Relaxed structures from a DFT study of acetic acid adsorbed on hydroxylated hexagonal La2O3(0001), with 10.0 OH per nm²

They can include metastable forms and reference structures, such as a clean host or a free molecule. Learned potentials proposed many of the starting structures, and made any amorphous part.

A slab (C2H16La36O62), relaxed in r2SCAN+rVV10 with the first 45 atoms held:
116
Lattice="11.7859 0 0 -5.893 10.2069 0 0 0 33" pbc="T T F"
O 1.963 1.134 5
O 5.891 1.134 5
O 9.82 1.134 5
O -0.001 4.536 5
O 3.927 4.536 5
O 7.856 4.536 5
O -1.966 7.938 5
O 1.963 7.938 5
O 5.891 7.938 5
La -0.001 2.267 5.603
La 3.928 2.267 5.603
La 7.856 2.267 5.603
La -1.965 5.67 5.603
La 1.963 5.67 5.603
La 5.892 5.67 5.603
La -3.93 9.072 5.603
La -0.001 9.072 5.603
La 3.928 9.072 5.603
O 3.926 0 7.106
O 7.855 0 7.106
O 11.784 0 7.106
O 1.962 3.402 7.106
O 5.891 3.402 7.106
O 9.82 3.402 7.106
O -0.002 6.805 7.106
O 3.926 6.805 7.106
O 7.855 6.805 7.106
La 1.96 1.131 8.585
La 5.888 1.131 8.585
La 9.817 1.131 8.585
La -0.005 4.533 8.585
La 3.924 4.533 8.585
La 7.853 4.533 8.585
La -1.969 7.936 8.585
La 1.96 7.936 8.585
La 5.888 7.936 8.585
O -0.004 2.265 9.241
O 3.924 2.265 9.241
O 7.853 2.265 9.241
O -1.968 5.668 9.241
O 1.96 5.668 9.241
O 5.889 5.668 9.241
O -3.933 9.07 9.241
O -0.004 9.07 9.241
O 3.924 9.07 9.241
O 5.886 1.054 11.014
O 1.896 1.159 11.042
O 9.889 1.212 11.039
O 5.883 7.923 10.975
O 3.968 4.566 11.099
O 7.789 4.588 11.072
O -1.919 7.865 11.143
O 1.93 7.89 11.118
O 0.001 4.558 11.284
La 0.003 9.075 11.631
La 3.908 2.213 11.693
La 7.854 2.237 11.709
La 5.881 5.76 11.709
La -3.963 9.087 11.739
La 3.96 9.145 11.719
La 0.009 2.234 11.822
La -2.057 5.613 11.787
La 2.049 5.636 11.78
O 5.838 2.772 13.197
O 5.976 9.878 13.192
O 3.98 7.349 13.301
O 8.18 0.259 13.382
O 2.556 3.132 13.386
O 9.08 3.312 13.421
O -4.015 7.236 13.385
O 3.607 0.09 13.453
H 5.891 3.643 13.657
O 0.056 8.653 13.947
O 5.851 5.229 14.188
O 1.76 5.731 14.18
O -1.679 5.864 14.179
O -0.102 2.398 14.329
La 5.829 7.878 14.615
La 5.93 0.77 14.768
La 1.937 1.338 14.772
La -1.969 8.062 14.828
La 9.61 1.433 14.926
La 8.025 4.764 14.928
La 2.065 7.927 14.872
La 3.756 4.546 14.995
La -0.009 4.631 15.251
O 4.143 2.136 15.723
O 7.379 2.496 15.685
O 3.948 6.837 16.135
O -4.12 9.364 16.139
O 4.969 9.784 16.052
O 1.96 9.96 16.241
O 0.14 6.911 16.272
O 1.817 3.481 16.396
O -1.941 3.637 16.42
O -3.834 6.976 16.496
H -5.017 9.612 16.453
O -1.039 9.604 16.505
H 7.365 2.59 16.643
H -3.983 8.028 16.588
H 4.272 2.368 16.651
H 4.376 9.488 16.752
H -0.053 7.512 17
H -1.758 10.02 16.991
H 4.074 6.645 17.069
H 1.527 9.946 17.101
H 2.172 3.409 17.287
H 9.507 3.66 17.32
H 7.657 6.461 17.265
O 4.782 4.3 17.398
O 6.98 4.731 17.453
C 5.873 4.46 18.005
C 5.872 4.275 19.509
H 6.068 3.221 19.723
H 4.901 4.524 19.933
H 6.662 4.859 19.978

A slab (C2H16La36O62), relaxed in r2SCAN+rVV10 with the first 45 atoms held:
116
Lattice="11.7859 0 0 -5.893 10.2069 0 0 0 33" pbc="T T F"
O 1.963 1.134 5
O 5.891 1.134 5
O 9.82 1.134 5
O -0.001 4.536 5
O 3.927 4.536 5
O 7.856 4.536 5
O -1.966 7.938 5
O 1.963 7.938 5
O 5.891 7.938 5
La -0.001 2.267 5.603
La 3.928 2.267 5.603
La 7.856 2.267 5.603
La -1.965 5.67 5.603
La 1.963 5.67 5.603
La 5.892 5.67 5.603
La -3.93 9.072 5.603
La -0.001 9.072 5.603
La 3.928 9.072 5.603
O 3.926 0 7.106
O 7.855 0 7.106
O 11.784 0 7.106
O 1.962 3.402 7.106
O 5.891 3.402 7.106
O 9.82 3.402 7.106
O -0.002 6.805 7.106
O 3.926 6.805 7.106
O 7.855 6.805 7.106
La 1.96 1.131 8.585
La 5.888 1.131 8.585
La 9.817 1.131 8.585
La -0.005 4.533 8.585
La 3.924 4.533 8.585
La 7.853 4.533 8.585
La -1.969 7.936 8.585
La 1.96 7.936 8.585
La 5.888 7.936 8.585
O -0.004 2.265 9.241
O 3.924 2.265 9.241
O 7.853 2.265 9.241
O -1.968 5.668 9.241
O 1.96 5.668 9.241
O 5.889 5.668 9.241
O -3.933 9.07 9.241
O -0.004 9.07 9.241
O 3.924 9.07 9.241
O 5.885 1.038 11.021
O 1.891 1.157 11.038
O 9.901 1.166 11.048
O 5.875 7.955 10.957
O 3.965 4.568 11.096
O 7.786 4.558 11.063
O -1.898 7.88 11.099
O 1.941 7.919 11.146
O -0.015 4.568 11.285
La 3.902 2.217 11.68
La 7.867 2.221 11.677
La 2.04 5.636 11.742
La 5.901 5.786 11.722
La -3.933 9.053 11.745
La -0.014 9.071 11.682
La 3.984 9.106 11.732
La 0.004 2.259 11.79
La -2.095 5.653 11.77
O 5.881 2.788 13.187
O 7.707 7.01 13.158
O 2.43 3.202 13.315
O 9.196 3.268 13.337
O 4.038 7.351 13.348
O -5.601 9.817 13.312
O 3.683 0.21 13.386
O 8.126 0.254 13.418
H 5.837 3.671 13.647
O 1.726 5.824 14.11
O 0.004 8.685 14.071
O 5.766 5.172 14.197
O -1.684 5.883 14.185
O -0.138 2.302 14.32
La 5.896 0.817 14.702
La 1.903 1.237 14.658
La 5.93 7.806 14.723
La 8.005 4.715 14.772
La 9.582 1.425 14.922
La 3.641 4.574 14.885
La 2.117 8.001 14.879
La 0.003 4.558 15.074
La -1.888 7.897 15.185
O 4.121 2.242 15.656
O 7.335 2.552 15.741
O 4.571 9.536 15.836
O -3.747 9.502 16.084
O 7.683 6.628 16.171
O 3.871 6.667 16.215
O 0.173 6.869 16.264
O 1.768 10.012 16.308
O -1.923 3.644 16.353
O 1.796 3.565 16.395
H 4.099 2.149 16.614
H 7.437 2.323 16.67
H 4.109 9.341 16.659
O -1.1 10.01 16.833
H -4.008 9.062 16.898
H -2.076 10.032 16.896
H -3.767 6.792 17.064
H 3.912 6.696 17.175
H 0.207 7.128 17.192
H 1.428 9.932 17.205
H 1.891 3.422 17.339
H -2.141 3.722 17.285
H -0.778 9.403 17.592
O -2.313 7.608 17.867
O -0.443 8.437 18.745
C -1.468 7.703 18.803
H -1.238 5.871 19.846
C -1.674 6.855 20.037
H -2.734 6.714 20.237
H -1.169 7.287 20.898

A slab (C2H16La36O62), relaxed in r2SCAN+rVV10 with the first 45 atoms held:
116
Lattice="11.7859 0 0 -5.893 10.2069 0 0 0 33" pbc="T T F"
O 1.963 1.134 5
O 5.891 1.134 5
O 9.82 1.134 5
O -0.001 4.536 5
O 3.927 4.536 5
O 7.856 4.536 5
O -1.966 7.938 5
O 1.963 7.938 5
O 5.891 7.938 5
La -0.001 2.267 5.603
La 3.928 2.267 5.603
La 7.856 2.267 5.603
La -1.965 5.67 5.603
La 1.963 5.67 5.603
La 5.892 5.67 5.603
La -3.93 9.072 5.603
La -0.001 9.072 5.603
La 3.928 9.072 5.603
O 3.926 0 7.106
O 7.855 0 7.106
O 11.784 0 7.106
O 1.962 3.402 7.106
O 5.891 3.402 7.106
O 9.82 3.402 7.106
O -0.002 6.805 7.106
O 3.926 6.805 7.106
O 7.855 6.805 7.106
La 1.96 1.131 8.585
La 5.888 1.131 8.585
La 9.817 1.131 8.585
La -0.005 4.533 8.585
La 3.924 4.533 8.585
La 7.853 4.533 8.585
La -1.969 7.936 8.585
La 1.96 7.936 8.585
La 5.888 7.936 8.585
O -0.004 2.265 9.241
O 3.924 2.265 9.241
O 7.853 2.265 9.241
O -1.968 5.668 9.241
O 1.96 5.668 9.241
O 5.889 5.668 9.241
O -3.933 9.07 9.241
O -0.004 9.07 9.241
O 3.924 9.07 9.241
O 5.885 1.048 11.025
O 1.892 1.165 11.042
O 9.884 1.17 11.045
O 5.886 7.934 10.956
O 3.981 4.566 11.091
O 7.779 4.572 11.077
O -1.921 7.89 11.123
O 1.933 7.907 11.143
O 0.001 4.555 11.255
La 3.906 2.219 11.673
La 7.868 2.229 11.691
La -2.062 5.627 11.749
La 2.049 5.636 11.738
La 5.887 5.782 11.733
La -3.975 9.084 11.746
La -0.008 9.07 11.66
La 3.996 9.107 11.748
La -0.009 2.24 11.812
O 5.862 2.809 13.205
O 5.981 9.869 13.205
O 2.508 3.194 13.334
O 9.235 3.281 13.305
O -4.053 7.173 13.3
O 4.05 7.241 13.291
O 3.663 0.187 13.43
O 8.108 0.266 13.462
H 5.882 3.685 13.678
O 0.03 8.711 14.024
O 1.734 5.821 14.109
O -1.664 5.895 14.102
O 5.859 5.194 14.249
O -0.053 2.35 14.353
La 5.892 0.826 14.698
La 1.974 1.328 14.749
La 5.894 7.81 14.733
La 8.088 4.709 14.825
La 9.692 1.422 14.89
La 3.691 4.61 14.862
La -2.013 8.024 14.924
La 2.095 7.967 14.86
La -0.009 4.638 15.14
O 4.203 2.295 15.723
O 7.465 2.424 15.728
O 4.148 9.331 15.668
O -4.161 9.421 15.889
O 0.072 6.888 16.245
O 3.867 6.575 16.257
O -3.877 6.715 16.283
O 1.842 3.544 16.377
O -1.96 3.886 16.355
H 4.016 9.268 16.627
O -1.154 9.693 16.574
H 4.126 2.296 16.682
H 7.689 2.269 16.655
H -4.104 8.873 16.679
O 1.376 9.699 16.671
H 0.439 9.596 16.999
H 9.8 3.305 17.128
H -1.816 10.124 17.119
H 8.006 6.475 17.209
H 3.839 6.809 17.189
H 0.029 7.173 17.162
H 1.931 3.535 17.333
H 2.05 9.752 17.412
O 9.664 1.455 17.521
C 9.791 0.586 18.434
O 3.315 9.678 18.426
H -0.029 0.707 19.22
C 10.739 0.899 19.569
H -1.105 1.953 19.837
H 10.544 0.267 20.432

A slab (C2H16La36O62), relaxed in r2SCAN+rVV10 with the first 45 atoms held:
116
Lattice="11.7859 0 0 -5.893 10.2069 0 0 0 33" pbc="T T F"
O 1.963 1.134 5
O 5.891 1.134 5
O 9.82 1.134 5
O -0.001 4.536 5
O 3.927 4.536 5
O 7.856 4.536 5
O -1.966 7.938 5
O 1.963 7.938 5
O 5.891 7.938 5
La -0.001 2.267 5.603
La 3.928 2.267 5.603
La 7.856 2.267 5.603
La -1.965 5.67 5.603
La 1.963 5.67 5.603
La 5.892 5.67 5.603
La -3.93 9.072 5.603
La -0.001 9.072 5.603
La 3.928 9.072 5.603
O 3.926 0 7.106
O 7.855 0 7.106
O 11.784 0 7.106
O 1.962 3.402 7.106
O 5.891 3.402 7.106
O 9.82 3.402 7.106
O -0.002 6.805 7.106
O 3.926 6.805 7.106
O 7.855 6.805 7.106
La 1.96 1.131 8.585
La 5.888 1.131 8.585
La 9.817 1.131 8.585
La -0.005 4.533 8.585
La 3.924 4.533 8.585
La 7.853 4.533 8.585
La -1.969 7.936 8.585
La 1.96 7.936 8.585
La 5.888 7.936 8.585
O -0.004 2.265 9.241
O 3.924 2.265 9.241
O 7.853 2.265 9.241
O -1.968 5.668 9.241
O 1.96 5.668 9.241
O 5.889 5.668 9.241
O -3.933 9.07 9.241
O -0.004 9.07 9.241
O 3.924 9.07 9.241
O 5.885 1.038 11.021
O 1.891 1.157 11.038
O 9.901 1.166 11.048
O 5.875 7.955 10.957
O 3.965 4.568 11.096
O 7.786 4.559 11.063
O -1.899 7.88 11.099
O 1.941 7.919 11.146
O -0.014 4.568 11.285
La 3.901 2.217 11.679
La 7.867 2.221 11.677
La 2.04 5.636 11.742
La 5.9 5.786 11.722
La -3.933 9.053 11.745
La -0.014 9.071 11.682
La 3.984 9.106 11.732
La 0.004 2.26 11.791
La -2.095 5.653 11.77
O 5.881 2.789 13.187
O 7.707 7.011 13.16
O 2.43 3.203 13.314
O 9.196 3.268 13.337
O 4.038 7.351 13.348
O -5.603 9.818 13.312
O 3.683 0.21 13.387
O 8.125 0.255 13.418
H 5.837 3.671 13.647
O 1.726 5.825 14.111
O 0.004 8.685 14.071
O 5.766 5.173 14.197
O -1.684 5.884 14.185
O -0.138 2.302 14.321
La 5.896 0.818 14.701
La 1.902 1.238 14.659
La 5.93 7.806 14.723
La 8.005 4.715 14.772
La 9.582 1.425 14.922
La 3.641 4.575 14.885
La 2.117 8.002 14.88
La 0.002 4.559 15.075
La -1.889 7.898 15.184
O 4.121 2.243 15.656
O 7.335 2.552 15.74
O 4.57 9.536 15.836
O -3.747 9.502 16.084
O 7.683 6.628 16.172
O 3.871 6.668 16.216
O 0.171 6.87 16.264
O 1.767 10.013 16.308
O -1.923 3.644 16.353
O 1.796 3.565 16.395
H 4.099 2.15 16.613
H 7.437 2.324 16.67
H 4.109 9.341 16.659
O -1.101 10.011 16.832
H -4.009 9.061 16.898
H -2.077 10.033 16.895
H -3.769 6.793 17.065
H 3.911 6.696 17.175
H 0.202 7.129 17.193
H 1.428 9.933 17.205
H 1.891 3.422 17.339
H -2.14 3.723 17.285
H -0.778 9.405 17.59
O -2.314 7.61 17.866
O -0.447 8.441 18.747
C -1.475 7.712 18.807
H -1.229 5.905 19.889
C -1.693 6.882 20.05
H -2.754 6.721 20.229
H -1.218 7.341 20.915

A slab (C2H16La36O62), relaxed in r2SCAN+rVV10 with the first 45 atoms held:
116
Lattice="11.7859 0 0 -5.893 10.2069 0 0 0 33" pbc="T T F"
O 1.963 1.134 5
O 5.891 1.134 5
O 9.82 1.134 5
O -0.001 4.536 5
O 3.927 4.536 5
O 7.856 4.536 5
O -1.966 7.938 5
O 1.963 7.938 5
O 5.891 7.938 5
La -0.001 2.267 5.603
La 3.928 2.267 5.603
La 7.856 2.267 5.603
La -1.965 5.67 5.603
La 1.963 5.67 5.603
La 5.892 5.67 5.603
La -3.93 9.072 5.603
La -0.001 9.072 5.603
La 3.928 9.072 5.603
O 3.926 0 7.106
O 7.855 0 7.106
O 11.784 0 7.106
O 1.962 3.402 7.106
O 5.891 3.402 7.106
O 9.82 3.402 7.106
O -0.002 6.805 7.106
O 3.926 6.805 7.106
O 7.855 6.805 7.106
La 1.96 1.131 8.585
La 5.888 1.131 8.585
La 9.817 1.131 8.585
La -0.005 4.533 8.585
La 3.924 4.533 8.585
La 7.853 4.533 8.585
La -1.969 7.936 8.585
La 1.96 7.936 8.585
La 5.888 7.936 8.585
O -0.004 2.265 9.241
O 3.924 2.265 9.241
O 7.853 2.265 9.241
O -1.968 5.668 9.241
O 1.96 5.668 9.241
O 5.889 5.668 9.241
O -3.933 9.07 9.241
O -0.004 9.07 9.241
O 3.924 9.07 9.241
O 5.881 1.019 11.013
O 1.896 1.181 11.035
O 9.883 1.184 11.037
O 5.89 7.947 10.957
O 3.976 4.573 11.098
O 7.775 4.567 11.081
O -1.911 7.881 11.134
O -0.002 4.561 11.228
O 1.937 7.895 11.16
La 3.922 2.212 11.676
La 7.84 2.211 11.678
La -2.063 5.62 11.748
La 5.886 5.791 11.729
La -3.964 9.102 11.729
La -0.001 9.054 11.695
La 3.996 9.125 11.726
La -0.008 2.251 11.799
La 2.034 5.62 11.763
O 5.863 2.727 13.214
O 6.02 9.961 13.211
O 2.534 3.209 13.321
O 9.154 3.232 13.33
O -4.053 7.184 13.285
O 4.074 7.299 13.314
O 3.628 0.122 13.401
O 8.15 0.17 13.404
H 5.87 3.608 13.666
O -1.682 5.831 14.104
O 0.031 8.576 14.098
O 5.844 5.167 14.196
O 1.73 5.825 14.166
O -0.087 2.474 14.334
La 1.912 1.345 14.688
La 5.921 7.822 14.749
La 5.893 0.745 14.793
La 9.668 1.441 14.84
La 8.043 4.686 14.823
La 2.215 8.059 14.804
La 3.683 4.593 14.879
La -2.125 8.012 14.864
La -0.029 4.718 15.277
O 4.17 2.273 15.694
O 7.389 2.481 15.718
O 4.413 9.47 15.785
O -4.109 9.45 15.906
O 3.978 6.631 16.242
O 7.737 6.651 16.244
O -1.916 3.519 16.375
O 1.828 3.503 16.386
O 1.738 9.945 16.36
O -1.262 9.736 16.527
H 7.547 2.19 16.623
H 3.862 9.441 16.578
H 4.105 2.193 16.65
O -1.126 6.641 16.768
H -4.213 9.035 16.767
O 1.123 6.68 16.887
H -2.096 10.066 16.875
H -3.533 6.659 17.058
H 4.236 6.842 17.143
H 1.289 9.655 17.165
H 1.998 3.38 17.323
H 9.618 3.636 17.294
H 1.874 6.566 17.481
H -0.616 8.756 17.577
C -0.188 6.87 17.683
O -0.17 8.13 18.231
H -0.024 4.833 18.411
C -0.14 5.844 18.811
H -1.079 5.899 19.362
H 0.676 6.054 19.505

A slab (C2H16La36O62), relaxed in r2SCAN+rVV10 with the first 45 atoms held:
116
Lattice="11.7859 0 0 -5.893 10.2069 0 0 0 33" pbc="T T F"
O 1.963 1.134 5
O 5.891 1.134 5
O 9.82 1.134 5
O -0.001 4.536 5
O 3.927 4.536 5
O 7.856 4.536 5
O -1.966 7.938 5
O 1.963 7.938 5
O 5.891 7.938 5
La -0.001 2.267 5.603
La 3.928 2.267 5.603
La 7.856 2.267 5.603
La -1.965 5.67 5.603
La 1.963 5.67 5.603
La 5.892 5.67 5.603
La -3.93 9.072 5.603
La -0.001 9.072 5.603
La 3.928 9.072 5.603
O 3.926 0 7.106
O 7.855 0 7.106
O 11.784 0 7.106
O 1.962 3.402 7.106
O 5.891 3.402 7.106
O 9.82 3.402 7.106
O -0.002 6.805 7.106
O 3.926 6.805 7.106
O 7.855 6.805 7.106
La 1.96 1.131 8.585
La 5.888 1.131 8.585
La 9.817 1.131 8.585
La -0.005 4.533 8.585
La 3.924 4.533 8.585
La 7.853 4.533 8.585
La -1.969 7.936 8.585
La 1.96 7.936 8.585
La 5.888 7.936 8.585
O -0.004 2.265 9.241
O 3.924 2.265 9.241
O 7.853 2.265 9.241
O -1.968 5.668 9.241
O 1.96 5.668 9.241
O 5.889 5.668 9.241
O -3.933 9.07 9.241
O -0.004 9.07 9.241
O 3.924 9.07 9.241
O 5.889 1.032 11.034
O 1.897 1.173 11.041
O 5.888 7.939 10.964
O 9.882 1.181 11.056
O 3.99 4.582 11.074
O 7.793 4.58 11.076
O -1.938 7.879 11.128
O 1.929 7.879 11.13
O -0.013 4.574 11.274
La -0.003 9.04 11.644
La 3.917 2.236 11.666
La 7.853 2.234 11.672
La 5.892 5.786 11.738
La -3.978 9.095 11.749
La 3.972 9.099 11.743
La 0.006 2.253 11.78
La -2.078 5.634 11.797
La 2.06 5.618 11.783
O 5.892 2.813 13.185
O 5.893 9.894 13.231
O 2.585 3.242 13.323
O -4.05 7.237 13.305
O 4.027 7.25 13.31
O 3.667 0.208 13.397
O 8.105 0.176 13.419
O 9.12 3.235 13.38
H 5.881 3.697 13.641
O -0.005 8.617 13.998
O 5.883 5.19 14.231
O -1.754 5.797 14.204
O 1.715 5.801 14.176
O -0.012 2.432 14.275
La 5.848 0.757 14.573
La 5.889 7.853 14.732
La 2.014 1.394 14.752
La 9.755 1.377 14.751
La 3.734 4.611 14.945
La 2.079 7.956 14.889
La 8.027 4.62 14.96
La -2.059 7.978 14.952
La -0.012 4.633 15.238
O 4.22 2.191 15.678
O -4.165 9.449 15.831
O 4.158 9.434 15.815
O 7.563 1.88 15.915
O 3.874 6.733 16.231
O -1.909 3.492 16.343
O -3.891 6.748 16.264
O 0.01 6.877 16.304
O 1.839 3.494 16.368
H 4.454 2.559 16.544
O -1.123 9.678 16.518
H 7.3 2.48 16.632
H -4.09 9.019 16.689
H 4.017 9.049 16.686
H 7.563 0.226 16.838
O 1.385 9.498 16.877
H 4.226 0.101 16.998
H 0.373 9.535 16.952
H 3.922 6.403 17.134
H 2.257 3.43 17.232
H 9.506 3.368 17.221
H 7.816 6.396 17.156
H 0.012 7.224 17.2
O 6.952 4.189 17.339
O 4.715 4.255 17.444
C 5.863 4.542 17.877
H 5.915 6.458 18.785
C 5.946 5.414 19.113
H 6.881 5.256 19.648
H 5.092 5.25 19.767

A slab (C2H16La36O62), relaxed in r2SCAN+rVV10 with the first 45 atoms held:
116
Lattice="11.7859 0 0 -5.893 10.2069 0 0 0 33" pbc="T T F"
O 1.963 1.134 5
O 5.891 1.134 5
O 9.82 1.134 5
O -0.001 4.536 5
O 3.927 4.536 5
O 7.856 4.536 5
O -1.966 7.938 5
O 1.963 7.938 5
O 5.891 7.938 5
La -0.001 2.267 5.603
La 3.928 2.267 5.603
La 7.856 2.267 5.603
La -1.965 5.67 5.603
La 1.963 5.67 5.603
La 5.892 5.67 5.603
La -3.93 9.072 5.603
La -0.001 9.072 5.603
La 3.928 9.072 5.603
O 3.926 0 7.106
O 7.855 0 7.106
O 11.784 0 7.106
O 1.962 3.402 7.106
O 5.891 3.402 7.106
O 9.82 3.402 7.106
O -0.002 6.805 7.106
O 3.926 6.805 7.106
O 7.855 6.805 7.106
La 1.96 1.131 8.585
La 5.888 1.131 8.585
La 9.817 1.131 8.585
La -0.005 4.533 8.585
La 3.924 4.533 8.585
La 7.853 4.533 8.585
La -1.969 7.936 8.585
La 1.96 7.936 8.585
La 5.888 7.936 8.585
O -0.004 2.265 9.241
O 3.924 2.265 9.241
O 7.853 2.265 9.241
O -1.968 5.668 9.241
O 1.96 5.668 9.241
O 5.889 5.668 9.241
O -3.933 9.07 9.241
O -0.004 9.07 9.241
O 3.924 9.07 9.241
O 1.925 1.142 10.96
O 5.891 1.07 11.009
O 9.85 1.135 10.967
O 5.892 7.985 10.983
O -0.014 4.594 11.133
O -1.941 7.909 11.123
O 1.93 7.901 11.107
O 3.971 4.549 11.219
O 7.816 4.548 11.185
La 3.885 2.186 11.696
La 7.89 2.198 11.679
La 0.006 2.252 11.709
La -2.02 5.649 11.745
La 1.997 5.641 11.721
La -3.95 9.105 11.746
La -0.001 9.096 11.684
La 3.942 9.083 11.714
La 5.902 5.821 11.785
O 5.916 2.743 13.229
O 8.14 0.082 13.303
O 3.616 0.161 13.313
O -0.045 0.29 13.251
O 2.123 3.06 13.284
O 9.629 3.054 13.299
O -4.123 7.21 13.281
O 4.108 7.175 13.29
H 5.909 3.618 13.705
O -0.032 8.672 14.005
O -1.694 5.791 14.114
O 1.625 5.819 14.074
O 5.918 5.108 14.293
La 9.85 1.112 14.653
La 3.623 4.585 14.694
La 5.897 0.755 14.811
La 2.007 1.22 14.801
La 8.167 4.518 14.807
La -2.079 7.958 14.933
La 2.048 7.961 14.906
La 5.888 7.488 14.953
La -0.008 4.68 15.336
O 4.186 2.372 15.594
O -4.251 9.187 15.638
O -0.065 2.205 15.713
O 7.771 2.26 15.657
O 4.251 9.194 15.745
O 3.851 6.488 16.196
O 7.877 6.5 16.222
O 0.034 6.938 16.277
O -1.425 9.791 16.411
O 1.496 9.806 16.434
H 7.798 1.874 16.542
H 3.948 2.248 16.523
O 2.09 4.156 16.489
H -4.136 9.251 16.594
H 0.05 2.054 16.696
O -2.067 4.342 16.652
H 3.961 9.144 16.663
H 3.879 0.059 17.014
H -3.545 6.138 17.039
H 3.541 6.124 17.032
H 0.767 9.549 17.015
H 2.1 3.418 17.108
H -0.032 7.125 17.218
H -2.043 3.681 17.349
O 2.336 1.254 17.412
O 0.333 1.722 18.282
C 1.495 1.289 18.384
H -3.564 9.946 19.604
C 1.988 0.771 19.715
H 2.854 1.354 20.033
H 1.208 0.824 20.47

A slab (H12La36O60), relaxed in r2SCAN+rVV10 with the first 45 atoms held:
108
Lattice="11.7859 0 0 -5.893 10.2069 0 0 0 29" pbc="T T F"
O 1.963 1.134 5
O 5.891 1.134 5
O 9.82 1.134 5
O -0.001 4.536 5
O 3.927 4.536 5
O 7.856 4.536 5
O -1.966 7.938 5
O 1.963 7.938 5
O 5.891 7.938 5
La -0.001 2.267 5.603
La 3.928 2.267 5.603
La 7.856 2.267 5.603
La -1.965 5.67 5.603
La 1.963 5.67 5.603
La 5.892 5.67 5.603
La -3.93 9.072 5.603
La -0.001 9.072 5.603
La 3.928 9.072 5.603
O 3.926 0 7.106
O 7.855 0 7.106
O 11.784 0 7.106
O 1.962 3.402 7.106
O 5.891 3.402 7.106
O 9.82 3.402 7.106
O -0.002 6.805 7.106
O 3.926 6.805 7.106
O 7.855 6.805 7.106
La 1.96 1.131 8.585
La 5.888 1.131 8.585
La 9.817 1.131 8.585
La -0.005 4.533 8.585
La 3.924 4.533 8.585
La 7.853 4.533 8.585
La -1.969 7.936 8.585
La 1.96 7.936 8.585
La 5.888 7.936 8.585
O -0.004 2.265 9.241
O 3.924 2.265 9.241
O 7.853 2.265 9.241
O -1.968 5.668 9.241
O 1.96 5.668 9.241
O 5.889 5.668 9.241
O -3.933 9.07 9.241
O -0.004 9.07 9.241
O 3.924 9.07 9.241
O 5.879 1.048 11.011
O 1.891 1.157 11.04
O 9.89 1.181 11.045
O 5.885 7.936 10.963
O 3.972 4.569 11.109
O 7.779 4.574 11.081
O -1.914 7.878 11.121
O 1.943 7.905 11.131
O -0.002 4.561 11.257
La 3.906 2.212 11.678
La 7.85 2.221 11.685
La 5.886 5.784 11.736
La -3.961 9.073 11.745
La 0.001 9.073 11.66
La 3.988 9.114 11.747
La 0.001 2.248 11.798
La -2.066 5.632 11.752
La 2.042 5.644 11.751
O 5.844 2.776 13.211
O 6.037 9.866 13.245
O 2.481 3.173 13.328
O 9.172 3.263 13.346
O -4.043 7.138 13.307
O 4.045 7.294 13.321
O 3.634 0.13 13.409
O 8.143 0.251 13.394
H 5.877 3.65 13.676
O 0.048 8.666 13.993
O 1.742 5.795 14.141
O -1.665 5.853 14.125
O 5.842 5.189 14.234
O -0.105 2.357 14.335
La 1.919 1.277 14.697
La 5.897 7.827 14.744
La 5.896 0.775 14.763
La 8.06 4.729 14.817
La 9.621 1.423 14.859
La 3.684 4.566 14.862
La -1.995 8.014 14.918
La 2.109 7.99 14.894
La -0.001 4.626 15.163
O 4.152 2.237 15.713
O 7.396 2.508 15.731
O 4.342 9.447 15.79
O -4.084 9.395 15.896
O 3.9 6.595 16.232
O 7.926 6.665 16.325
O 0.077 6.877 16.28
O 1.843 3.534 16.398
O -1.909 3.627 16.389
O 1.681 9.915 16.394
H 7.504 2.231 16.647
H 3.834 9.394 16.609
O -1.121 9.653 16.56
H 4.005 2.236 16.663
H -4.081 8.891 16.715
H 0.946 9.764 17.007
H -1.87 10.078 16.988
H -0.035 7.355 17.108
H 3.892 6.718 17.185
H 9.633 3.606 17.317
H 7.976 6.552 17.277
H 1.905 3.483 17.355
